Relaxed crystal structures

Sc2Tc2O7 (Fd-3m), relaxed in r2SCAN:
{"group": "Fd-3m", "origin": 2, "cell": {"a": 9.906}, "sites": [["Sc", "16d", 0.5, 0.5, 0.5], ["Tc", "16c", 0, 0, 0], ["O", "48f", 0.3458, 0.125, 0.125], ["O", "8b", 0.375, 0.375, 0.375]]}

Sc2TcO5 (C2/c), relaxed in r2SCAN:
{"group": "C2/c", "cell": {"a": 12.611, "b": 5.207, "c": 5.541, "beta": 99.44}, "sites": [["Tc", "4c", 0.25, 0.25, 0], ["Sc", "8f", 0.9293, 0.7557, 0.4477], ["O", "4e", 0, 0.0515, 0.25], ["O", "8f", 0.0953, 0.609, 0.4238], ["O", "8f", 0.2126, 0.0616, 0.6823]]}
